Relaxed structures from a DFT study of an O vacancy in amorphous In-Ga-Zn oxide (In:Ga:Zn = 2:1:3)

They can include metastable forms and reference structures, such as a clean host or a free molecule. Learned potentials proposed many of the starting structures, and made any amorphous part.

A periodic cell (Ga12In24O89Zn36, charge +2), relaxed in r2SCAN:
161
Lattice="12.6289 0 0 0 12.6289 0 0 0 12.6289" pbc="T T T"
O 4.533 1.038 0.108
O 10.363 7.785 0.236
O 10.291 4.911 0.43
Zn 4.269 5.53 0.461
O 0.359 6.999 0.493
Zn 11.781 11.844 0.533
O 5.791 4.263 0.58
O 0.613 3.626 0.733
O 8.644 10.474 0.725
O 0.632 0.491 0.88
O 7.593 7.285 0.902
Zn 11.944 8.598 1.137
In 6.629 11.339 1.094
Zn 9.066 1.385 1.18
Zn 9.357 6.447 1.508
Zn 1.386 2.175 1.737
In 11.366 3.618 1.738
In 1.371 5.578 1.681
O 1.849 10.166 1.815
Zn 4.452 1.073 2.006
Zn 1.676 12.055 2.132
O 6.156 2.187 2.206
O 4.981 6.175 2.161
In 5.943 7.969 2.248
O 8.104 0.042 2.266
O 10.929 11.726 2.286
Ga 6.234 4.106 2.41
Ga 9.209 11.169 2.384
O 6.855 9.785 2.605
O 9.992 2.321 2.701
O 5.428 12.126 2.698
O 2.728 1.199 2.783
O 12.266 5.115 2.848
O 7.86 4.788 2.963
O 2.234 7.065 3.042
Ga 2.437 8.902 3.043
O 0.024 2.381 3.136
O 2.443 4.267 3.132
O 11.997 8.697 3.057
O 4.263 9.139 3.082
O 9.837 6.944 3.297
In 11.478 0.727 3.459
Zn 11.845 6.795 3.65
O 0.577 12.067 3.743
In 6.746 0.874 3.829
In 3.809 5.789 3.82
Ga 4.87 10.745 3.785
O 5.114 4.107 3.948
Zn 9.021 3.492 3.987
O 9.121 10.354 4.005
Zn 3.692 2.741 4.113
Zn 0.063 10.242 4.233
O 6.429 7.667 4.324
Zn 10.321 8.737 4.257
In 0.752 3.951 4.417
Ga 7.535 9.334 4.359
In 8.19 6.295 4.528
O 3.414 11.48 4.623
In 2.055 0.463 4.82
O 1.713 9.229 4.762
O 4.939 1.426 5.003
O 7.632 2.535 5.048
O 0.224 6.037 5.224
O 6.077 10.242 5.193
O 10.956 0.368 5.424
O 2.155 2.491 5.377
O 9.598 4.805 5.405
O 8.734 8.215 5.404
O 7.775 12.474 5.394
Zn 6.099 3.713 5.606
O 11.389 9.798 5.614
Zn 10.027 11.289 5.711
O 3.379 5.981 5.824
In 1.785 7.379 5.819
O 12.059 3.265 5.886
Zn 5.306 8.497 5.946
O 6.985 5.391 6.045
Zn 11.365 5.087 6.173
Ga 8.083 1.345 6.42
In 2.774 10.538 6.382
O 1.367 12.094 6.521
Ga 11.351 1.743 6.601
O 3.565 8.631 6.751
In 6.825 11.26 6.972
In 4.701 1.2 7.071
Zn 8.58 4.629 7.055
O 9.626 1.896 7.2
O 8.918 10.683 7.177
Zn 1.542 2.62 7.267
O 5.141 3.344 7.291
Zn 8.818 8.66 7.289
Zn 11.981 9.168 7.347
O 4.671 11.593 7.345
Zn 6.627 6.72 7.371
O 6.702 8.663 7.431
In 3.749 4.919 7.649
O 0.92 7.95 7.629
O 6.781 0.857 7.717
O 1.755 4.465 7.899
O 11.492 5.539 8.013
O 12.551 1.669 8.071
O 8.552 6.493 8.062
O 2.932 1.444 8.154
O 10.441 8.427 8.462
In 0.705 12.215 8.509
O 8.116 3.684 8.614
O 5.402 5.933 8.612
O 2.308 10.629 8.636
O 11.948 10.661 8.641
Zn 2.767 8.563 8.704
Ga 10.291 6.634 8.777
In 0.722 6.119 8.854
Zn 9.122 2.146 9.031
Zn 9.219 11.015 9.044
Ga 4.061 11.069 9.049
O 7.118 11.009 9.127
In 6.154 3.889 9.284
Zn 6.426 9.177 9.338
Zn 3.204 2.464 9.732
Zn 12.49 3.033 9.674
O 2.569 6.865 9.661
O 4.515 9.363 9.666
O 9.234 0.305 9.813
In 6.736 0.245 9.936
O 4.09 4.123 9.893
Zn 7.882 6.501 9.922
O 4.617 12.406 10.144
Zn 4.248 6.101 10.28
In 11.654 9.526 10.348
O 6.271 2.171 10.425
O 10.613 2.683 10.358
O 12.482 7.611 10.409
O 12.43 0.087 10.454
O 0.127 4.834 10.527
O 9.855 5.97 10.476
O 7.433 8.195 10.63
O 1.553 2.343 10.726
Ga 10.8 0.852 10.752
O 9.712 10.231 10.797
O 7.301 4.961 10.908
In 9.196 4.058 11.368
Zn 1.695 7.184 11.542
Zn 4.538 8.854 11.631
Zn 1.251 0.673 11.66
Zn 1.531 4.024 11.669
In 11.521 6.237 11.781
O 5.016 6.937 11.839
Zn 8.94 11.781 11.821
O 2.631 8.772 11.932
O 2.412 11.724 11.901
Ga 4.227 12.052 11.914
O 7.162 12.591 12.053
In 8.678 8.736 12.158
Zn 6.694 6.001 12.404
O 12.45 10.11 12.389
O 10.345 0.397 12.488
In 6.315 2.232 12.51
O 2.512 5.473 12.48
O 8.352 2.669 12.624
Ga 1.716 10.148 12.574
O 5.078 10.525 12.564

A periodic cell (Ga12In24O89Zn36, charge +2), relaxed in HSE06:
161
Lattice="12.6289 0 0 0 12.6289 0 0 0 12.6289" pbc="T T T"
O 4.554 1.033 0.107
O 10.351 7.785 0.223
O 10.295 4.907 0.426
Zn 4.264 5.552 0.473
O 0.338 6.977 0.486
Zn 11.774 11.854 0.543
O 5.784 4.266 0.592
O 0.599 3.616 0.744
O 8.638 10.47 0.734
O 0.641 0.478 0.871
O 7.584 7.287 0.9
Zn 11.941 8.588 1.127
In 6.624 11.334 1.099
Zn 9.064 1.388 1.188
Zn 9.355 6.464 1.505
Zn 1.371 2.157 1.745
In 11.365 3.622 1.738
In 1.356 5.571 1.68
O 1.857 10.161 1.816
Zn 4.457 1.058 2.002
Zn 1.672 12.049 2.14
O 6.149 2.19 2.216
O 4.976 6.189 2.176
O 8.087 0.045 2.265
In 5.958 7.963 2.276
O 10.904 11.763 2.287
Ga 6.223 4.106 2.418
Ga 9.194 11.182 2.388
O 6.859 9.781 2.605
O 9.998 2.338 2.693
O 5.434 12.118 2.707
O 2.735 1.192 2.785
O 12.264 5.104 2.846
O 7.838 4.795 2.982
O 2.244 7.062 2.999
Ga 2.455 8.893 3.034
O 0.01 2.373 3.137
O 2.419 4.271 3.136
O 11.986 8.693 3.051
O 4.275 9.143 3.083
O 9.837 6.942 3.298
In 11.477 0.728 3.471
Zn 11.845 6.788 3.642
O 0.571 12.063 3.748
In 6.736 0.881 3.832
In 3.781 5.778 3.806
Ga 4.873 10.743 3.794
O 5.089 4.106 3.943
Zn 9.012 3.504 3.986
O 9.12 10.363 4.003
Zn 3.684 2.727 4.123
Zn 10.319 8.751 4.246
Zn 0.08 10.22 4.239
O 6.452 7.68 4.328
In 0.741 3.938 4.405
Ga 7.539 9.342 4.362
In 8.202 6.304 4.531
O 3.414 11.474 4.633
In 2.05 0.445 4.82
O 1.729 9.206 4.752
O 4.94 1.419 5.006
O 7.628 2.539 5.046
O 0.24 6.035 5.208
O 6.087 10.251 5.199
O 10.963 0.373 5.425
O 2.135 2.466 5.359
O 9.607 4.816 5.405
O 8.743 8.223 5.396
O 7.753 12.495 5.396
Zn 6.105 3.734 5.589
O 11.4 9.793 5.62
Zn 10.047 11.281 5.722
O 3.385 6.003 5.809
In 1.786 7.377 5.823
O 12.065 3.266 5.883
O 6.996 5.406 6.03
Zn 5.318 8.524 5.97
Zn 11.381 5.09 6.171
Ga 8.074 1.359 6.421
In 2.789 10.546 6.391
O 1.378 12.084 6.525
Ga 11.352 1.749 6.6
O 3.564 8.651 6.756
Zn 8.578 4.64 7.048
In 6.829 11.288 6.97
In 4.717 1.213 7.065
O 9.628 1.883 7.194
O 8.91 10.696 7.177
Zn 1.554 2.62 7.257
O 5.146 3.353 7.272
Zn 8.816 8.668 7.277
O 4.682 11.602 7.346
Zn 6.646 6.701 7.39
O 6.709 8.642 7.441
Zn 11.982 9.153 7.359
In 3.768 4.915 7.616
O 0.929 7.931 7.624
O 6.778 0.863 7.718
O 1.79 4.469 7.903
O 11.515 5.564 8.005
O 2.964 1.47 8.136
O 12.561 1.662 8.055
O 8.565 6.475 8.074
O 10.43 8.424 8.452
In 0.691 12.199 8.496
O 8.083 3.661 8.578
O 5.388 5.92 8.596
O 2.32 10.647 8.634
Zn 2.767 8.569 8.703
O 11.973 10.637 8.666
Ga 10.305 6.635 8.776
In 0.736 6.109 8.857
Zn 9.12 2.151 9.022
Ga 4.072 11.073 9.044
O 7.109 11.023 9.117
Zn 9.2 11.023 9.052
In 6.155 3.881 9.287
Zn 6.434 9.18 9.341
Zn 3.189 2.484 9.723
Zn 12.488 3.014 9.693
O 2.554 6.875 9.677
O 4.521 9.373 9.668
O 9.23 0.305 9.811
In 6.726 0.243 9.949
O 4.117 4.114 9.899
Zn 7.915 6.499 9.939
O 4.623 12.399 10.149
Zn 4.236 6.09 10.263
O 12.426 0.118 10.425
O 6.3 2.17 10.434
O 10.596 2.68 10.363
O 12.453 7.612 10.406
In 11.643 9.519 10.362
O 0.127 4.836 10.522
O 9.871 5.946 10.466
O 7.45 8.195 10.636
Ga 10.787 0.848 10.745
O 1.556 2.347 10.732
O 9.711 10.224 10.801
O 7.32 4.956 10.911
In 9.197 4.052 11.392
Zn 1.248 0.66 11.647
Zn 1.688 7.181 11.553
Zn 4.517 8.855 11.629
Zn 1.509 4.026 11.684
In 11.513 6.236 11.771
O 5.003 6.929 11.827
Zn 8.934 11.775 11.828
O 2.615 8.775 11.938
O 2.424 11.724 11.907
Ga 4.237 12.05 11.915
O 7.155 12.566 12.05
In 8.67 8.742 12.17
Zn 6.678 6.002 12.397
O 12.452 10.117 12.39
O 10.339 0.392 12.476
In 6.309 2.248 12.511
O 2.503 5.465 12.504
O 8.34 2.665 12.627
Ga 1.715 10.157 12.578
O 5.079 10.527 12.571

A periodic cell (Ga12In24O89Zn36, charge +2), relaxed in r2SCAN:
161
Lattice="12.6289 0 0 0 12.6289 0 0 0 12.6289" pbc="T T T"
O 4.473 1.041 0.102
O 10.38 7.75 0.252
O 10.274 4.859 0.407
Zn 4.258 5.508 0.412
O 5.796 4.257 0.506
O 0.357 6.961 0.469
Zn 11.725 11.796 0.55
O 0.618 3.583 0.706
O 8.593 10.489 0.705
O 7.609 7.222 0.83
O 0.537 0.475 0.915
Zn 9.011 1.403 1.132
In 6.592 11.368 1.054
Zn 11.955 8.564 1.151
Zn 9.338 6.378 1.499
Zn 1.37 2.144 1.742
In 11.372 3.587 1.731
In 1.372 5.518 1.653
O 1.768 10.095 1.792
Zn 4.423 1.075 2.01
O 4.981 6.111 2.105
In 5.951 7.942 2.099
Zn 1.669 12.008 2.104
O 8.079 0.046 2.243
O 6.127 2.197 2.177
O 10.896 11.646 2.316
Ga 6.211 4.133 2.365
Ga 9.15 11.149 2.386
O 9.985 2.272 2.634
O 6.699 9.841 2.562
O 5.399 12.137 2.656
O 2.696 1.16 2.765
O 12.28 5.082 2.832
O 7.903 4.697 2.87
O 2.203 7.015 2.955
Ga 2.425 8.844 3.002
O 4.241 9.032 2.957
O 0.006 2.369 3.133
O 2.447 4.235 3.147
O 12.009 8.673 3.064
O 9.901 6.915 3.262
In 11.513 0.675 3.412
Zn 11.889 6.776 3.629
Ga 4.989 10.596 3.666
In 6.702 0.835 3.814
In 3.802 5.831 3.789
O 0.61 12.026 3.761
Zn 9.004 3.394 3.948
O 5.106 4.125 3.923
O 6.72 7.521 3.955
O 9.027 10.247 3.96
Zn 3.663 2.769 4.098
Zn 10.28 8.695 4.246
Zn 0.072 10.2 4.224
In 0.756 3.917 4.431
In 8.276 6.211 4.434
Ga 7.454 9.189 4.375
O 3.469 11.387 4.461
In 2.138 0.397 4.81
O 1.744 9.157 4.75
O 4.873 1.397 4.969
O 7.602 2.487 5.036
O 0.192 6.002 5.226
O 6.079 10.173 5.155
O 10.956 0.33 5.372
O 2.15 2.433 5.388
O 9.586 4.709 5.371
O 7.733 12.44 5.405
Zn 6.116 3.733 5.543
O 8.717 8.134 5.484
O 11.332 9.815 5.563
Zn 9.92 11.296 5.606
O 3.316 6.037 5.773
O 12.028 3.235 5.858
In 1.689 7.366 5.899
O 7.015 5.394 5.973
Zn 11.336 5.043 6.153
In 2.942 10.465 6.216
Ga 8.043 1.305 6.43
Ga 11.359 1.699 6.552
O 1.569 12.009 6.584
In 6.765 11.106 6.926
In 4.695 1.223 7.031
Zn 8.551 4.599 7.027
Zn 6.737 6.878 7.077
O 3.172 8.644 7.114
O 9.629 1.813 7.17
O 5.179 3.426 7.236
O 8.923 10.697 7.151
Zn 1.626 2.586 7.314
Zn 8.822 8.714 7.307
Zn 11.787 9.21 7.316
O 4.599 11.51 7.365
In 3.725 4.946 7.561
O 0.607 7.888 7.632
O 6.712 8.768 7.621
O 6.712 0.897 7.719
O 1.718 4.489 7.792
O 12.593 1.606 8.015
O 11.4 5.457 8.009
O 8.506 6.422 8.049
Zn 4.777 8.236 8
O 3.059 1.551 8.213
O 5.207 6.343 8.36
O 10.355 8.408 8.526
In 0.666 12.173 8.511
O 8.09 3.592 8.575
O 11.8 10.693 8.657
In 0.641 6.006 8.845
Ga 10.244 6.598 8.762
Zn 2.021 8.714 8.843
Zn 9.229 2.142 8.996
O 2.14 10.664 9.028
Zn 9.322 11.149 8.974
Ga 3.945 11.025 9.068
O 7.189 11.152 9.098
In 6.15 3.873 9.215
O 2.421 6.938 9.641
O 4.687 9.395 9.642
Zn 6.696 9.402 9.581
Zn 12.583 2.898 9.689
O 4.117 4.287 9.705
O 9.267 0.336 9.831
In 6.603 0.317 9.888
Zn 3.557 2.361 9.907
Zn 7.828 6.522 9.859
Zn 4.151 6.194 10.19
O 4.53 12.36 10.151
O 5.758 2.174 10.379
O 10.649 2.692 10.355
O 12.414 7.583 10.393
In 11.547 9.477 10.351
O 12.452 0.196 10.453
O 0.118 4.748 10.52
O 9.817 5.959 10.478
O 1.751 2.307 10.724
O 7.423 8.139 10.735
Ga 10.799 0.871 10.806
O 7.247 4.943 10.798
O 9.632 10.232 10.776
In 9.181 4.06 11.322
Zn 1.559 3.976 11.644
Zn 1.667 7.164 11.551
Zn 4.5 8.855 11.601
Zn 1.254 0.702 11.713
In 11.506 6.196 11.775
O 4.964 6.94 11.777
O 2.573 8.817 11.778
Zn 8.867 11.798 11.759
Ga 4.18 12.039 11.932
O 7.092 0.006 11.982
O 2.376 11.755 12.075
In 8.71 8.724 12.208
Zn 6.661 6.002 12.302
O 8.291 2.587 12.439
O 2.505 5.449 12.438
O 12.394 10.087 12.363
O 10.297 0.362 12.504
In 6.238 2.226 12.486
O 5.069 10.512 12.51
Ga 1.658 10.128 12.553

A periodic cell (Ga12In24O89Zn36, charge +2), relaxed in HSE06:
161
Lattice="12.6289 0 0 0 12.6289 0 0 0 12.6289" pbc="T T T"
O 4.495 1.025 0.104
O 10.366 7.756 0.235
O 10.276 4.86 0.401
Zn 4.253 5.526 0.421
O 5.787 4.255 0.523
O 0.333 6.938 0.461
Zn 11.723 11.808 0.561
O 0.599 3.574 0.718
O 8.591 10.488 0.716
O 7.599 7.226 0.826
O 0.565 0.455 0.901
Zn 9.008 1.405 1.145
Zn 11.951 8.556 1.137
In 6.589 11.363 1.061
Zn 9.342 6.402 1.49
Zn 1.35 2.124 1.749
In 11.364 3.592 1.73
In 1.355 5.512 1.653
O 1.779 10.094 1.792
Zn 4.424 1.05 2.006
O 4.975 6.121 2.119
In 5.965 7.931 2.122
Zn 1.666 12.001 2.122
O 6.113 2.196 2.192
O 8.064 0.05 2.252
O 10.878 11.683 2.318
Ga 6.198 4.128 2.377
Ga 9.139 11.164 2.393
O 9.987 2.291 2.631
O 6.704 9.835 2.559
O 5.407 12.124 2.666
O 2.702 1.161 2.773
O 12.275 5.07 2.828
O 7.877 4.695 2.899
O 2.209 7.012 2.92
O 4.253 9.03 2.95
Ga 2.442 8.835 2.991
O 12.616 2.359 3.13
O 11.997 8.67 3.055
O 2.421 4.239 3.15
O 9.902 6.909 3.261
In 11.511 0.675 3.431
Zn 11.888 6.768 3.62
Ga 4.996 10.584 3.67
In 6.679 0.838 3.825
In 3.773 5.817 3.776
O 0.607 12.027 3.773
O 5.08 4.123 3.923
Zn 8.99 3.399 3.955
O 6.75 7.527 3.954
O 9.032 10.261 3.963
Zn 3.648 2.761 4.102
Zn 10.281 8.705 4.235
Zn 0.088 10.179 4.224
In 0.739 3.904 4.416
In 8.288 6.216 4.437
Ga 7.467 9.194 4.373
O 3.47 11.376 4.462
O 1.757 9.137 4.737
In 2.145 0.386 4.809
O 4.856 1.389 4.979
O 7.592 2.481 5.041
O 0.205 6 5.21
O 6.086 10.16 5.152
O 10.957 0.331 5.377
O 2.126 2.415 5.37
O 9.593 4.719 5.374
O 7.665 12.454 5.43
Zn 6.123 3.757 5.529
O 8.73 8.141 5.475
O 11.352 9.8 5.57
Zn 9.962 11.273 5.631
O 3.316 6.048 5.758
O 12.032 3.231 5.854
In 1.692 7.362 5.892
O 7.029 5.407 5.968
Zn 11.351 5.044 6.152
In 2.948 10.473 6.214
Ga 8.022 1.31 6.442
Ga 11.355 1.702 6.553
O 1.584 12.008 6.583
In 6.761 11.094 6.919
In 4.718 1.24 7.033
Zn 8.555 4.62 7.029
Zn 6.739 6.867 7.103
O 3.165 8.663 7.102
O 9.624 1.797 7.161
O 5.19 3.446 7.227
O 8.918 10.706 7.154
Zn 1.63 2.59 7.295
Zn 8.825 8.716 7.298
Zn 11.802 9.191 7.33
O 4.61 11.507 7.361
In 3.746 4.955 7.54
O 0.625 7.864 7.624
O 6.715 8.772 7.617
O 6.706 0.939 7.751
O 1.754 4.492 7.802
O 12.601 1.597 7.998
O 11.418 5.482 8.002
Zn 4.777 8.268 7.974
O 8.513 6.431 8.062
O 3.084 1.575 8.192
O 5.173 6.375 8.329
O 10.354 8.409 8.518
In 0.668 12.161 8.499
O 8.09 3.595 8.566
O 11.847 10.668 8.674
In 0.655 5.993 8.845
Ga 10.258 6.605 8.764
Zn 2.022 8.713 8.831
Zn 9.237 2.147 8.985
O 2.152 10.673 9.015
Zn 9.281 11.153 8.986
Ga 3.952 11.029 9.059
O 7.173 11.16 9.086
In 6.169 3.84 9.222
O 4.685 9.398 9.639
Zn 6.689 9.4 9.575
Zn 12.581 2.869 9.71
O 4.16 4.295 9.688
O 2.405 6.939 9.657
O 9.264 0.339 9.83
In 6.594 0.311 9.902
Zn 3.527 2.41 9.879
Zn 7.861 6.519 9.885
O 4.54 12.35 10.149
Zn 4.156 6.205 10.164
O 12.451 0.24 10.423
O 5.788 2.17 10.4
O 10.633 2.69 10.362
O 12.386 7.588 10.39
In 11.537 9.476 10.357
O 0.112 4.75 10.512
O 9.829 5.938 10.468
O 1.752 2.318 10.734
O 7.448 8.152 10.732
Ga 10.787 0.868 10.802
O 7.262 4.936 10.804
O 9.635 10.232 10.78
In 9.181 4.054 11.341
Zn 1.661 7.159 11.562
Zn 4.482 8.855 11.599
Zn 1.263 0.682 11.692
Zn 1.526 3.983 11.662
In 11.495 6.199 11.762
O 4.959 6.932 11.767
O 2.563 8.81 11.803
Zn 8.867 11.798 11.771
Ga 4.194 12.033 11.926
O 2.391 11.744 12.049
O 7.09 12.616 11.985
In 8.699 8.734 12.219
Zn 6.647 5.992 12.306
O 12.398 10.095 12.363
O 10.297 0.362 12.497
In 6.235 2.233 12.497
O 8.28 2.589 12.451
O 2.495 5.44 12.464
O 5.078 10.512 12.51
Ga 1.659 10.136 12.555

A periodic cell (Ga12In24O89Zn36, charge +2), relaxed in r2SCAN:
161
Lattice="12.6289 0 0 0 12.6289 0 0 0 12.6289" pbc="T T T"
O 4.506 1.034 0.089
O 10.347 7.762 0.236
O 10.273 4.886 0.425
Zn 4.245 5.508 0.427
O 0.341 6.976 0.491
Zn 11.733 11.808 0.54
O 5.778 4.259 0.557
O 0.593 3.6 0.722
O 8.58 10.44 0.743
O 0.574 0.465 0.88
O 7.579 7.272 0.867
Zn 11.923 8.573 1.138
In 6.575 11.351 1.091
Zn 9.031 1.367 1.176
Zn 9.33 6.414 1.502
Zn 1.353 2.146 1.721
In 11.348 3.597 1.735
In 1.36 5.55 1.674
O 1.833 10.134 1.799
Zn 4.419 1.074 1.988
O 4.927 6.179 2.115
Zn 1.656 12.026 2.106
O 6.123 2.181 2.189
In 5.932 7.964 2.176
O 8.067 0.028 2.266
O 10.89 11.681 2.303
Ga 6.227 4.1 2.387
Ga 9.157 11.146 2.396
O 6.701 9.852 2.643
O 9.983 2.28 2.682
O 5.368 12.129 2.701
O 2.694 1.168 2.751
O 12.261 5.088 2.841
O 7.882 4.739 2.906
O 2.171 7.042 3.049
Ga 2.399 8.876 3.048
O 0.005 2.364 3.13
O 2.443 4.256 3.132
O 11.986 8.684 3.054
O 4.223 9.053 3.098
O 9.862 6.918 3.277
In 11.479 0.695 3.443
Zn 11.854 6.777 3.635
Ga 4.905 10.655 3.747
O 0.581 12.046 3.737
In 6.694 0.858 3.815
In 3.8 5.816 3.803
O 5.112 4.126 3.928
Zn 9.003 3.439 3.959
O 9.06 10.282 3.99
Zn 3.675 2.772 4.098
O 6.608 7.572 4.105
Zn 0.027 10.232 4.211
Zn 10.301 8.7 4.262
In 0.743 3.927 4.406
Ga 7.505 9.227 4.365
In 8.227 6.243 4.488
O 3.435 11.413 4.616
In 2.105 0.439 4.783
O 1.671 9.207 4.771
O 4.884 1.414 4.982
O 7.595 2.515 5.023
O 0.198 6.005 5.223
O 6.066 10.145 5.241
O 10.922 0.345 5.401
O 2.147 2.471 5.357
O 9.597 4.741 5.383
O 8.748 8.159 5.449
O 7.749 12.461 5.374
Zn 6.079 3.713 5.588
O 11.36 9.792 5.603
Zn 9.988 11.268 5.685
O 3.356 5.995 5.809
In 1.733 7.355 5.83
O 12.073 3.231 5.896
O 6.992 5.372 6.01
Zn 11.351 5.046 6.168
Zn 5.194 8.754 6.34
Ga 8.06 1.341 6.397
In 2.675 10.538 6.361
O 1.338 12.127 6.506
Ga 11.331 1.71 6.583
O 3.417 8.641 6.849
Zn 8.571 4.606 7.033
In 6.832 11.289 6.97
In 4.67 1.192 7.053
O 9.607 1.869 7.184
Zn 1.506 2.602 7.239
O 8.905 10.676 7.177
O 5.116 3.335 7.264
Zn 6.628 6.693 7.319
Zn 8.821 8.652 7.301
Zn 11.928 9.158 7.34
O 4.654 11.555 7.329
O 6.712 8.628 7.517
In 3.725 4.911 7.618
O 0.842 7.926 7.632
O 6.752 0.846 7.693
O 1.734 4.45 7.88
O 11.462 5.502 8.009
O 2.91 1.439 8.138
O 12.519 1.646 8.067
O 8.54 6.456 8.052
O 10.416 8.407 8.49
In 0.658 12.212 8.507
O 8.079 3.65 8.575
O 5.381 5.93 8.57
O 11.898 10.653 8.638
O 2.255 10.649 8.65
In 0.69 6.086 8.849
Ga 10.271 6.604 8.775
Zn 2.638 8.593 8.773
Zn 9.106 2.135 9.015
Zn 9.216 11.022 9.043
Ga 4.023 11.067 9.032
O 7.106 11.013 9.124
In 6.127 3.88 9.259
Zn 6.414 9.202 9.41
Zn 3.171 2.469 9.712
Zn 12.457 3.004 9.669
O 2.527 6.855 9.655
O 4.488 9.369 9.653
O 9.199 0.298 9.807
In 6.708 0.242 9.933
O 4.067 4.125 9.868
Zn 7.858 6.485 9.895
O 4.585 12.401 10.129
Zn 4.228 6.111 10.235
In 11.62 9.498 10.342
O 6.238 2.165 10.409
O 10.579 2.665 10.359
O 12.453 7.587 10.406
O 12.386 0.077 10.454
O 0.097 4.806 10.519
O 9.832 5.948 10.476
O 7.424 8.167 10.638
O 1.528 2.321 10.713
Ga 10.756 0.834 10.761
O 9.684 10.222 10.803
O 7.276 4.944 10.881
In 9.169 4.045 11.367
Zn 1.666 7.157 11.542
Zn 4.492 8.852 11.618
Zn 1.203 0.662 11.662
Zn 1.504 4.001 11.657
In 11.499 6.215 11.78
O 4.981 6.936 11.809
O 2.575 8.782 11.845
Zn 8.897 11.751 11.834
O 2.374 11.724 11.916
Ga 4.188 12.049 11.897
O 7.13 12.578 12.046
In 8.67 8.718 12.157
Zn 6.664 6.001 12.364
O 12.413 10.089 12.385
O 10.302 0.364 12.493
In 6.284 2.229 12.494
O 2.484 5.452 12.463
O 5.035 10.52 12.548
O 8.324 2.646 12.608
Ga 1.678 10.134 12.56

A periodic cell (Ga12In24O89Zn36, charge +2), relaxed in HSE06:
161
Lattice="12.6289 0 0 0 12.6289 0 0 0 12.6289" pbc="T T T"
O 4.525 1.027 0.087
O 10.336 7.762 0.222
O 10.276 4.882 0.421
Zn 4.239 5.53 0.439
O 0.32 6.953 0.483
Zn 11.727 11.818 0.55
O 5.771 4.263 0.57
O 0.58 3.59 0.733
O 8.575 10.438 0.752
O 0.587 0.45 0.871
O 7.571 7.274 0.864
Zn 11.921 8.563 1.127
In 6.57 11.344 1.097
Zn 9.028 1.371 1.184
Zn 9.331 6.432 1.499
Zn 1.337 2.126 1.73
In 11.347 3.6 1.734
In 1.346 5.542 1.672
O 1.837 10.128 1.8
Zn 4.423 1.055 1.983
O 4.921 6.196 2.128
Zn 1.653 12.019 2.117
O 6.113 2.183 2.197
In 5.948 7.958 2.196
O 8.051 0.031 2.265
O 10.867 11.717 2.303
Ga 6.218 4.097 2.395
Ga 9.143 11.16 2.401
O 6.704 9.85 2.642
O 9.99 2.297 2.674
O 5.375 12.121 2.709
O 2.7 1.162 2.755
O 12.26 5.075 2.839
O 7.862 4.741 2.924
O 2.179 7.039 3.009
O 11.976 8.68 3.048
Ga 2.418 8.867 3.038
O 12.619 2.354 3.131
O 2.422 4.26 3.137
O 4.235 9.059 3.093
O 9.865 6.914 3.278
In 11.477 0.695 3.456
Zn 11.857 6.77 3.626
O 0.576 12.042 3.742
In 6.682 0.865 3.818
In 3.774 5.806 3.79
Ga 4.91 10.652 3.756
O 5.088 4.126 3.922
Zn 8.995 3.45 3.959
O 9.06 10.29 3.988
Zn 3.667 2.761 4.104
O 6.643 7.58 4.096
Zn 0.043 10.209 4.215
Zn 10.299 8.712 4.253
In 0.734 3.914 4.395
Ga 7.511 9.234 4.369
In 8.241 6.251 4.488
O 3.436 11.409 4.625
In 2.1 0.424 4.782
O 1.688 9.185 4.762
O 4.883 1.407 4.984
O 7.59 2.518 5.02
O 0.213 6.002 5.207
O 6.076 10.149 5.246
O 2.13 2.449 5.341
O 10.929 0.349 5.404
O 9.605 4.75 5.383
O 8.758 8.167 5.444
O 7.726 12.483 5.377
Zn 6.087 3.737 5.572
O 11.373 9.786 5.609
Zn 10.011 11.257 5.699
O 3.357 6.014 5.794
In 1.733 7.351 5.832
O 12.078 3.231 5.892
O 7.002 5.389 5.996
Zn 11.366 5.049 6.165
Ga 8.051 1.357 6.398
Zn 5.199 8.798 6.382
In 2.681 10.541 6.363
O 1.348 12.116 6.508
Ga 11.333 1.716 6.582
O 3.416 8.662 6.856
In 4.686 1.205 7.045
Zn 8.568 4.619 7.028
In 6.839 11.316 6.969
O 9.609 1.862 7.176
Zn 1.518 2.6 7.229
O 5.119 3.346 7.245
O 8.897 10.69 7.179
Zn 6.64 6.678 7.336
Zn 8.818 8.658 7.293
O 4.668 11.556 7.329
Zn 11.93 9.142 7.353
O 6.718 8.611 7.531
In 3.741 4.907 7.585
O 0.852 7.907 7.627
O 6.748 0.855 7.692
O 1.768 4.45 7.888
O 11.483 5.526 8
O 2.943 1.463 8.121
O 12.53 1.637 8.052
O 8.551 6.442 8.065
O 8.046 3.627 8.539
O 10.406 8.404 8.483
In 0.645 12.197 8.494
O 5.364 5.916 8.553
O 2.263 10.667 8.649
O 11.924 10.631 8.661
Ga 10.284 6.605 8.775
Zn 2.635 8.597 8.771
In 0.704 6.075 8.852
Zn 9.107 2.142 9.005
Ga 4.03 11.071 9.025
O 7.099 11.028 9.116
Zn 9.197 11.03 9.051
In 6.128 3.874 9.262
Zn 6.424 9.208 9.416
Zn 3.159 2.488 9.702
Zn 12.455 2.986 9.687
O 2.511 6.863 9.672
O 4.495 9.38 9.654
O 9.197 0.301 9.805
In 6.699 0.24 9.947
O 4.095 4.114 9.879
Zn 7.89 6.486 9.914
O 4.591 12.393 10.132
Zn 4.216 6.099 10.219
O 12.382 0.11 10.427
O 6.263 2.164 10.417
O 10.563 2.664 10.362
O 12.424 7.588 10.404
In 11.607 9.492 10.353
O 0.096 4.808 10.514
O 9.846 5.924 10.466
O 7.438 8.17 10.646
O 1.531 2.324 10.719
Ga 10.743 0.833 10.756
O 9.683 10.216 10.807
O 7.293 4.94 10.883
In 9.168 4.04 11.39
Zn 1.203 0.647 11.647
Zn 1.659 7.155 11.553
Zn 4.471 8.853 11.614
Zn 1.483 4.003 11.672
In 11.49 6.213 11.77
O 4.969 6.928 11.797
Zn 8.892 11.746 11.842
O 2.56 8.784 11.857
O 2.386 11.722 11.917
Ga 4.198 12.045 11.897
O 7.123 12.553 12.044
In 8.662 8.724 12.17
Zn 6.648 6 12.358
O 12.415 10.096 12.384
O 10.297 0.362 12.482
In 6.276 2.245 12.495
O 2.475 5.444 12.486
O 8.31 2.642 12.611
Ga 1.677 10.143 12.564
O 5.038 10.52 12.553
